Relaxed crystal structures

TiCO3 (Cmmm), relaxed in r2SCAN+U+rVV10:
{"group": "Cmmm", "cell": {"a": 5.716, "b": 5.871, "c": 6.592}, "sites": [["Ti", "4g", 0.2478, 0, 0], ["C", "4k", 0, 0, 0.3873], ["O", "4i", 0, 0.2662, 0], ["O", "8o", 0.1964, 0, 0.2967]]}

TiCO3 (R-3c), relaxed in r2SCAN+U+rVV10:
{"group": "R-3c", "cell": {"a": 4.817, "c": 15.384}, "sites": [["Ti", "6b", 0, 0, 0], ["C", "6a", 0, 0, 0.25], ["O", "18e", 0.2671, 0, 0.25]]}

TiCO3 (P-3), relaxed in r2SCAN+U+rVV10:
{"group": "P-3", "cell": {"a": 4.921, "c": 44.699}, "sites": [["Ti", "2d", "1/3", "2/3", -0.0005], ["Ti", "2d", "1/3", "2/3", 0.0963], ["Ti", "2d", "1/3", "2/3", 0.9022], ["Ti", "2d", "1/3", "2/3", 0.1917], ["Ti", "2d", "1/3", "2/3", 0.8033], ["Ti", "2c", 0, 0, 0.0485], ["Ti", "2c", 0, 0, 0.1456], ["Ti", "2c", 0, 0, 0.2438], ["O", "6g", 0.3323, -0.0005, 0.0235], ["O", "6g", 0.6678, 0.0008, 0.0736], ["O", "6g", 0.3319, -0.0009, 0.1206], ["O", "6g", 0.6677, 0.0012, 0.1707], ["O", "6g", 0.3301, 0.001, 0.2178], ["O", "6g", 0.2579, 0.376, 0.2686], ["C", "2d", "1/3", "2/3", 0.2683], ["C", "2d", "2/3", "1/3", 0.3408], ["O", "2d", "2/3", "1/3", 0.315], ["O", "2d", "2/3", "1/3", 0.367], ["C", "2d", "1/3", "2/3", 0.3742], ["O", "2d", "1/3", "2/3", 0.3482], ["O", "2d", "1/3", "2/3", 0.4002], ["C", "2c", 0, 0, 0.4087], ["O", "2c", 0, 0, 0.3826], ["O", "2c", 0, 0, 0.4345], ["C", "6g", 0.1666, 0.3332, 0.5], ["C", "2d", "1/3", "2/3", 0.5]]}

TiO2 (P-31m), relaxed in r2SCAN+U+rVV10:
{"group": "P-31m", "cell": {"a": 4.946, "c": 4.317}, "sites": [["Ti", "2c", "1/3", "2/3", 0], ["Ti", "1b", 0, 0, 0.5], ["O", "6k", 0.3326, 0, 0.242]]}

TiCO3 (P-1), relaxed in r2SCAN+U+rVV10:
{"group": "P-1", "cell": {"a": 4.441, "b": 41.326, "c": 4.897, "alpha": 89.49, "beta": 89.28, "gamma": 93.14}, "sites": [["Ti", "2i", 0.0118, 0.0232, 0.2481], ["Ti", "2i", 0.5227, 0.0445, 0.7464], ["Ti", "2i", 0.5462, 0.0905, 0.2427], ["Ti", "2i", 0.0568, 0.1115, 0.741], ["Ti", "2i", 0.0813, 0.1587, 0.2374], ["Ti", "2i", 0.5909, 0.1785, 0.7355], ["Ti", "2i", 0.6186, 0.2281, 0.2302], ["Ti", "2i", 0.1243, 0.2428, 0.7282], ["O", "2i", 0.2393, 0.0156, 0.9166], ["O", "2i", 0.7767, 0.0156, 0.5809], ["O", "2i", 0.2948, 0.0517, 0.4159], ["O", "2i", 0.7579, 0.0517, 0.0757], ["O", "2i", 0.7739, 0.0832, 0.5731], ["O", "2i", 0.3111, 0.0832, 0.9135], ["O", "2i", 0.8295, 0.1193, 0.0722], ["O", "2i", 0.2924, 0.1194, 0.4086], ["O", "2i", 0.308, 0.1503, 0.9063], ["O", "2i", 0.8456, 0.1503, 0.5695], ["O", "2i", 0.3639, 0.1869, 0.4075], ["O", "2i", 0.8276, 0.1869, 0.0621], ["O", "2i", 0.8486, 0.2173, 0.5539], ["O", "2i", 0.3757, 0.2175, 0.9098], ["O", "2i", 0.8817, 0.2548, 0.0272], ["O", "2i", 0.384, 0.255, 0.4326], ["O", "2i", 0.391, 0.298, 0.9467], ["C", "2i", 0.411, 0.3136, 0.1427], ["O", "2i", 0.4336, 0.3307, 0.3281], ["O", "2i", 0.92, 0.2951, 0.5487], ["C", "2i", 0.9127, 0.3179, 0.6851], ["O", "2i", 0.9079, 0.3407, 0.8209], ["O", "2i", 0.4369, 0.3854, 0.8217], ["C", "2i", 0.4504, 0.4059, 0.658], ["O", "2i", 0.4638, 0.4265, 0.4944], ["O", "2i", 0.9456, 0.3842, 0.3204], ["C", "2i", 0.9512, 0.405, 0.1588], ["O", "2i", 0.957, 0.4259, 0.998], ["C", "2i", 0.1661, 0.5, 0.0002], ["C", "2i", 0.166, 0.5, 0.5002], ["C", "2i", 0.334, 0.5, 0.2497], ["C", "2i", 0.3339, 0.5, 0.7499]]}

TiCO3 (P-1), relaxed in r2SCAN+U+rVV10:
{"group": "P-1", "cell": {"a": 4.431, "b": 41.871, "c": 4.935, "alpha": 89.25, "beta": 90.39, "gamma": 87.85}, "sites": [["Ti", "2i", -0.0077, 0.0223, 0.2476], ["Ti", "2i", 0.4841, 0.044, 0.745], ["Ti", "2i", 0.4694, 0.0886, 0.2396], ["Ti", "2i", -0.0401, 0.1106, 0.7381], ["Ti", "2i", -0.0502, 0.1545, 0.2336], ["Ti", "2i", 0.4344, 0.1772, 0.7245], ["Ti", "2i", 0.4433, 0.2199, 0.2129], ["Ti", "2i", 0.8865, 0.2449, 0.7465], ["O", "2i", 0.2256, 0.0156, 0.9177], ["O", "2i", 0.7633, 0.0156, 0.5787], ["O", "2i", 0.251, 0.0508, 0.4125], ["O", "2i", 0.713, 0.0508, 0.076], ["O", "2i", 0.7024, 0.0819, 0.5723], ["O", "2i", 0.2403, 0.0819, 0.9089], ["O", "2i", 0.7284, 0.117, 0.0676], ["O", "2i", 0.1903, 0.1171, 0.4062], ["O", "2i", 0.1793, 0.1484, 0.9027], ["O", "2i", 0.7155, 0.1483, 0.5635], ["O", "2i", 0.2024, 0.1839, 0.3975], ["O", "2i", 0.6677, 0.183, 0.0599], ["O", "2i", 0.6652, 0.2141, 0.5571], ["O", "2i", 0.193, 0.2153, 0.8969], ["O", "2i", 0.6848, 0.2485, 0.0571], ["O", "2i", 0.1971, 0.2531, 0.4149], ["O", "2i", 0.1635, 0.2817, 0.7781], ["O", "2i", 0.6066, 0.2784, 0.5631], ["C", "2i", 0.3323, 0.2727, 0.5845], ["C", "2i", 0.376, 0.3303, 0.1087], ["O", "2i", 0.5592, 0.3363, -0.049], ["O", "2i", 0.1926, 0.3249, 0.2684], ["O", "2i", 0.0443, 0.3871, 0.9329], ["C", "2i", 0.0344, 0.4075, 0.0901], ["O", "2i", 0.025, 0.4279, 0.2474], ["O", "2i", 0.5451, 0.3854, 0.4299], ["C", "2i", 0.5372, 0.4058, 0.587], ["O", "2i", 0.5293, 0.4264, 0.7424], ["C", "2i", 0.1663, 0.5, 0], ["C", "2i", 0.1663, 0.5, 0.5], ["C", "2i", 0.3338, 0.4998, 0.25], ["C", "2i", 0.3337, 0.5002, 0.75]]}

TiCO3 (P21), relaxed in r2SCAN+U+rVV10:
{"group": "P2_1", "cell": {"a": 4.426, "b": 4.78, "c": 43.32, "beta": 90.96}, "sites": [["Ti", "2a", 0.253, 0.477, 0.017], ["Ti", "2a", 0.7575, -0.0248, 0.0511], ["Ti", "2a", 0.2625, 0.4739, 0.0852], ["Ti", "2a", 0.7691, -0.0254, 0.1192], ["Ti", "2a", 0.2757, 0.4788, 0.1533], ["Ti", "2a", 0.7917, -0.0075, 0.1873], ["Ti", "2a", 0.2964, 0.5, 0.2217], ["Ti", "2a", 0.7456, 0.9535, 0.255], ["O", "2a", 0.5421, 0.1578, 0.017], ["O", "2a", 0.9633, 0.7952, 0.017], ["O", "2a", 0.0476, 0.2951, 0.0511], ["O", "2a", 0.4688, 0.6577, 0.0511], ["O", "2a", 0.5534, 0.1578, 0.0852], ["O", "2a", 0.9745, 0.7951, 0.0852], ["O", "2a", 0.0592, 0.2954, 0.1193], ["O", "2a", 0.4801, 0.6582, 0.1193], ["O", "2a", 0.5655, 0.1591, 0.1534], ["O", "2a", 0.9859, 0.7961, 0.1534], ["O", "2a", 0.0713, 0.2966, 0.1874], ["O", "2a", 0.4912, 0.6594, 0.1875], ["O", "2a", 0.5724, 0.1608, 0.2212], ["O", "2a", 0.995, 0.7951, 0.2218], ["O", "2a", 0.5124, 0.6538, 0.2539], ["O", "2a", 0.0779, 0.2821, 0.2569], ["O", "2a", 0.0503, 0.9315, 0.2886], ["O", "2a", 0.4902, 0.1559, 0.2848], ["C", "2a", 0.2146, 0.128, 0.278], ["C", "2a", 0.2834, 0.5929, 0.3354], ["O", "2a", 0.4743, 0.7523, 0.341], ["O", "2a", 0.0927, 0.4312, 0.3304], ["O", "2a", 0.9848, 0.7683, 0.3906], ["C", "2a", 0.986, 0.6057, 0.4105], ["O", "2a", 0.9877, 0.443, 0.4305], ["O", "2a", 0.4839, 0.2701, 0.3894], ["C", "2a", 0.4874, 0.1072, 0.4092], ["O", "2a", 0.491, 0.9458, 0.4293], ["C", "2a", 0.1655, 0.1787, 0.5], ["C", "2a", 0.1655, 0.6787, 0.5], ["C", "2a", 0.3345, 0.4287, 0.4998], ["C", "2a", 0.3346, 0.9287, 0.5002]]}

TiCO3 (C2/m), relaxed in r2SCAN+U+rVV10:
{"group": "C2/m", "cell": {"a": 17.025, "b": 3.777, "c": 10.1, "beta": 121.54}, "sites": [["Ti", "4i", 0.2096, 0, 0.3635], ["Ti", "4i", 0.2064, 0, 0.0588], ["O", "4i", 0.1189, 0, 0.1347], ["O", "4i", 0.2781, 0, 0.2715], ["O", "4i", 0.2862, 0, 0.5922], ["O", "4i", 0.2886, 0, 0.9769], ["O", "4i", 0.0748, 0, 0.3332], ["O", "4i", 0.0788, 0, 0.8426], ["C", "4i", 0.0295, 0, 0.0768], ["C", "4i", 0.0047, 0, 0.1965]]}

TiCO3 (P1), relaxed in r2SCAN+U+rVV10:
{"group": "P1", "cell": {"a": 4.437, "b": 40.881, "c": 4.934, "alpha": 86.46, "beta": 90.39, "gamma": 87}, "sites": [["Ti", "1a", 0.9923, 0.0228, 0.2476], ["Ti", "1a", 0.4811, 0.045, 0.736], ["Ti", "1a", 0.4599, 0.0909, 0.2121], ["Ti", "1a", 0.9473, 0.1133, 0.7016], ["Ti", "1a", 0.9309, 0.1585, 0.1789], ["Ti", "1a", 0.4122, 0.1817, 0.6604], ["Ti", "1a", 0.4153, 0.2257, 0.1313], ["Ti", "1a", 0.8553, 0.2511, 0.6554], ["Ti", "1a", 0.0141, 0.9771, 0.7709], ["Ti", "1a", 0.5254, 0.9549, 0.2824], ["Ti", "1a", 0.5466, 0.909, 0.8064], ["Ti", "1a", 0.0592, 0.8865, 0.317], ["Ti", "1a", 0.0757, 0.8414, 0.8397], ["Ti", "1a", 0.5942, 0.8181, 0.3581], ["Ti", "1a", 0.5916, 0.7742, 0.8873], ["Ti", "1a", 0.1511, 0.7486, 0.3639], ["O", "1a", 0.2264, 0.016, 0.9205], ["O", "1a", 0.7644, 0.016, 0.5815], ["O", "1a", 0.247, 0.0521, 0.4007], ["O", "1a", 0.7088, 0.0521, 0.0641], ["O", "1a", 0.6937, 0.084, 0.5476], ["O", "1a", 0.2318, 0.0841, 0.8842], ["O", "1a", 0.7149, 0.12, 0.0283], ["O", "1a", 0.1766, 0.1202, 0.3669], ["O", "1a", 0.1611, 0.1523, 0.8503], ["O", "1a", 0.6975, 0.1522, 0.5112], ["O", "1a", 0.1791, 0.1887, 0.3305], ["O", "1a", 0.6444, 0.1878, -0.0068], ["O", "1a", 0.637, 0.2198, 0.4775], ["O", "1a", 0.1655, 0.2209, 0.8168], ["O", "1a", 0.6534, 0.255, -0.036], ["O", "1a", 0.1645, 0.2599, 0.3186], ["O", "1a", 0.1257, 0.2889, 0.6728], ["O", "1a", 0.5689, 0.286, 0.4592], ["C", "1a", 0.2964, 0.2798, 0.4825], ["O", "1a", 0.78, 0.9839, 0.0979], ["O", "1a", 0.242, 0.9839, 0.437], ["O", "1a", 0.7594, 0.9478, 0.6178], ["O", "1a", 0.2976, 0.9478, 0.9543], ["O", "1a", 0.3127, 0.9159, 0.4709], ["O", "1a", 0.7746, 0.9159, 0.1342], ["O", "1a", 0.2914, 0.8799, 0.9901], ["O", "1a", 0.8298, 0.8797, 0.6516], ["O", "1a", 0.8454, 0.8477, 0.1681], ["O", "1a", 0.3088, 0.8478, 0.5072], ["O", "1a", 0.8272, 0.8113, 0.6879], ["O", "1a", 0.3621, 0.8122, 1.0251], ["O", "1a", 0.3692, 0.7802, 0.541], ["O", "1a", 0.8408, 0.7791, 0.2016], ["O", "1a", 0.3528, 0.7451, 1.0549], ["O", "1a", 0.8423, 0.7401, 0.6994], ["O", "1a", 0.8783, 0.7111, 0.3449], ["O", "1a", 0.4366, 0.7142, 0.5619], ["C", "1a", 0.7091, 0.7201, 0.5362], ["C", "1a", 0.2264, 0.3601, 0.3842], ["C", "1a", 0.2264, 0.3601, 0.8842], ["C", "1a", 0.8938, 0.36, 0.3844], ["C", "1a", 0.8939, 0.36, 0.8844], ["C", "1a", 0.3939, 0.3599, 0.1344], ["C", "1a", 0.394, 0.3602, 0.6344], ["C", "1a", 0.7266, 0.3598, 0.1344], ["C", "1a", 0.7262, 0.3602, 0.6342], ["O", "1a", 1.0232, 0.4346, 0.5389], ["C", "1a", 1.0125, 0.4557, 0.6864], ["O", "1a", 1.0019, 0.4766, 0.8346], ["O", "1a", 0.5234, 0.4349, 1.0352], ["C", "1a", 0.5125, 0.4558, 1.1851], ["O", "1a", 0.5017, 0.4765, 0.3358], ["O", "1a", 0.978, 0.5252, 0.3114], ["C", "1a", 0.9686, 0.546, 1.1399], ["O", "1a", 0.9592, 0.5667, 0.9682], ["O", "1a", 0.4782, 0.5253, 0.811], ["C", "1a", 0.4685, 0.5461, 0.6397], ["O", "1a", 0.4589, 0.5669, 0.4682], ["O", "1a", 0.9348, 0.6163, 0.4436], ["C", "1a", 0.9247, 0.6366, 0.5983], ["O", "1a", 0.9144, 0.6567, 0.7542], ["O", "1a", 0.4359, 0.6146, 0.9403], ["C", "1a", 0.4236, 0.6361, 1.0846], ["O", "1a", 0.4113, 0.6575, 0.228]]}

TiCO3 (P21), relaxed in r2SCAN+U+rVV10:
{"group": "P2_1", "cell": {"a": 4.427, "b": 4.911, "c": 42.064, "beta": 90.91}, "sites": [["Ti", "2a", 0.7514, 0.4992, 0.0109], ["Ti", "2a", 0.7589, -0.0011, 0.0552], ["Ti", "2a", 0.2612, 0.4994, 0.0773], ["Ti", "2a", 0.2712, 0, 0.1208], ["Ti", "2a", 0.7719, 0.4994, 0.1442], ["Ti", "2a", 0.7959, 0.0089, 0.1852], ["Ti", "2a", 0.2994, 0.5141, 0.2133], ["Ti", "2a", 0.726, 0.9656, 0.2522], ["O", "2a", 0.5213, 0.1677, 0.0176], ["O", "2a", 0.9841, 0.8306, 0.0176], ["O", "2a", 0.9891, 0.3306, 0.0486], ["O", "2a", 0.526, 0.6676, 0.0486], ["O", "2a", 0.4942, 0.1675, 0.0837], ["O", "2a", 0.0319, 0.831, 0.0837], ["O", "2a", 0.0356, 0.331, 0.1149], ["O", "2a", 0.5007, 0.6677, 0.1149], ["O", "2a", 0.5424, 0.1672, 0.1496], ["O", "2a", 1.0073, 0.829, 0.1496], ["O", "2a", 1.0171, 0.3335, 0.1816], ["O", "2a", 0.5344, 0.6629, 0.1817], ["O", "2a", 0.5469, 0.1693, 0.2167], ["O", "2a", 1.0033, 0.8228, 0.2177], ["O", "2a", 0.5054, 0.6697, 0.2481], ["O", "2a", 0.0636, 0.3007, 0.2519], ["O", "2a", 0.0355, 0.9621, 0.2855], ["O", "2a", 0.4744, 0.176, 0.2808], ["C", "2a", 0.1968, 0.1537, 0.2735], ["C", "2a", 0.2809, 0.614, 0.3311], ["O", "2a", 0.477, 0.7651, 0.3363], ["O", "2a", 0.0852, 0.4607, 0.3264], ["O", "2a", 0.9869, 0.7925, 0.3877], ["C", "2a", 0.9869, 0.6318, 0.4079], ["O", "2a", 0.9874, 0.471, 0.4282], ["O", "2a", 0.4847, 0.292, 0.3859], ["C", "2a", 0.4885, 0.1335, 0.4063], ["O", "2a", 0.4926, 0.9764, 0.427], ["C", "2a", 0.1662, 0.2027, 0.5], ["C", "2a", 0.1662, 0.7027, 0.5], ["C", "2a", 0.3338, 0.4527, 0.4998], ["C", "2a", 0.3338, 0.9527, 0.5002]]}

TiCO3 (P-1), relaxed in r2SCAN+U+rVV10:
{"group": "P-1", "cell": {"a": 3.74, "b": 8.455, "c": 15.618, "alpha": 77.06, "beta": 87.82, "gamma": 77.5}, "sites": [["Ti", "2i", 0.1759, 0.1473, 0.4798], ["Ti", "2i", 0.1968, 0.1867, 0.7019], ["Ti", "2i", 0.3157, 0.8203, 0.1308], ["Ti", "2i", 0.3229, 0.8774, 0.8948], ["C", "2i", 0.0993, 0.4338, 0.323], ["C", "2i", 0.3138, 0.3421, 0.2638], ["C", "2i", 0.4097, 0.1641, 0.2916], ["C", "2i", 0.4214, 0.4258, 0.1801], ["O", "2i", 0.0872, 0.421, 0.7065], ["O", "2i", 0.085, 0.3699, 0.4054], ["O", "2i", 0.1637, 0.2049, 0.5879], ["O", "2i", 0.1952, 0.0694, 0.1158], ["O", "2i", 0.2081, 0.1359, 0.8535], ["O", "2i", 0.2651, 0.0888, 0.3578], ["O", "2i", 0.2903, 0.8998, 0.5208], ["O", "2i", 0.2995, 0.816, 0.2647], ["O", "2i", 0.3328, 0.8352, 0.0125], ["O", "2i", 0.3504, 0.9249, 0.7512], ["O", "2i", 0.3868, 0.5826, 0.1594], ["O", "2i", 0.4363, 0.655, 0.8782]]}
